Relaxed crystal structures

SrCaSn (Pnma), no spin, relaxed in r2SCAN:
{"group": "Pnma", "cell": {"a": 7.52, "b": 5.418, "c": 10.069}, "sites": [["Ca", "4c", 0.0171, 0.25, 0.1947], ["Sr", "4c", 0.1841, 0.25, 0.5762], ["Sn", "4c", 0.2261, 0.25, 0.9002]]}

ThSnPo (I4/mmm), relaxed in r2SCAN:
{"group": "I4/mmm", "cell": {"a": 4.426, "c": 19.163}, "sites": [["Th", "4e", 0, 0, 0.1271], ["Sn", "4c", 0, 0.5, 0], ["Po", "4e", 0, 0, 0.3105]]}

ThSnPo (P4/nmm), relaxed in r2SCAN:
{"group": "P4/nmm", "origin": 2, "cell": {"a": 4.405, "c": 9.721}, "sites": [["Th", "2c", 0.25, 0.25, 0.2576], ["Sn", "2a", 0.75, 0.25, 0], ["Po", "2c", 0.25, 0.25, 0.6239]]}
